Relaxed point defects in Y3InN2 (P63/mmc)

Each is one defect in a periodic cell, named by the atoms that it adds and removes. Nearby atoms may have rearranged, and its site needn't be the most stable one. Unless it was free, the lattice is the bulk crystal's, which may come from another functional.

One In vacancy (In13N28Y42), relaxed in r2SCAN:
83
Lattice="7.0071 6.0683 0 -8.7589 3.0342 0 -15.7659 3.0342 21.3953" pbc="T T T"
Y -8.74 3.043 0.033
Y -5.237 3.044 0.009
Y -1.736 3.041 0.01
Y 1.771 3.041 0.01
Y -3.484 6.075 0.008
Y 0.017 6.076 0.01
Y 3.521 6.078 0.009
N -1.723 1.015 1.494
N -7.002 4.045 1.492
N 0.021 4.03 1.475
N -3.485 4.052 1.457
N -5.221 7.102 1.47
N -1.732 7.1 1.492
N 1.748 7.096 1.474
Y -3.486 2.035 2.731
Y -8.743 5.106 2.745
Y -5.233 5.061 2.726
Y -1.743 5.065 2.73
Y 1.77 5.063 2.733
Y -3.52 8.079 2.738
Y 0.053 8.079 2.743
In -5.209 3.115 5.348
In -1.798 3.053 5.349
In 0 5.992 5.348
In -6.889 6.085 5.349
In -3.474 6.054 5.349
In -5.281 9.143 5.348
Y -6.954 2.011 7.953
Y -12.244 5.07 7.966
Y -8.744 5.107 7.952
Y -5.234 5.061 7.971
Y -1.743 5.065 7.967
Y -6.989 8.097 7.964
Y -3.521 8.079 7.959
N -10.481 4.049 9.203
N -7.002 4.045 9.205
N -14.018 4.062 9.222
N -12.244 7.086 9.24
N -8.738 7.065 9.222
N -5.221 7.102 9.226
N -1.733 7.1 9.205
Y -12.245 3.043 10.688
Y -8.74 3.043 10.664
Y -13.996 6.078 10.688
Y -10.495 6.075 10.688
Y -6.988 6.075 10.687
Y -3.484 6.074 10.69
Y -8.742 9.11 10.686
N -15.75 5.063 12.136
N -12.244 5.063 12.14
N -8.738 5.063 12.136
N -5.238 5.065 12.141
N -10.491 8.099 12.14
N -6.989 8.098 12.136
N -3.486 8.102 12.137
Y -13.996 4.052 13.407
Y -10.49 4.053 13.406
Y -15.747 7.085 13.406
Y -12.244 7.086 13.411
Y -8.74 7.087 13.408
Y -5.237 7.087 13.41
Y -10.493 10.122 13.405
In -12.243 3.046 16.045
In -17.499 6.072 16.045
In -13.999 6.071 16.046
In -10.489 6.073 16.047
In -15.751 9.109 16.046
In -12.235 9.11 16.047
In -8.739 9.113 16.046
Y -17.497 4.054 18.687
Y -13.996 4.051 18.687
Y -19.251 7.087 18.682
Y -15.747 7.087 18.684
Y -12.244 7.088 18.683
Y -8.742 7.089 18.686
Y -13.996 10.122 18.683
N -19.251 5.063 19.952
N -15.745 5.064 19.956
N -12.245 5.066 19.952
N -17.498 8.099 19.952
N -13.996 8.099 19.955
N -10.493 8.102 19.955
N -15.75 11.131 19.955
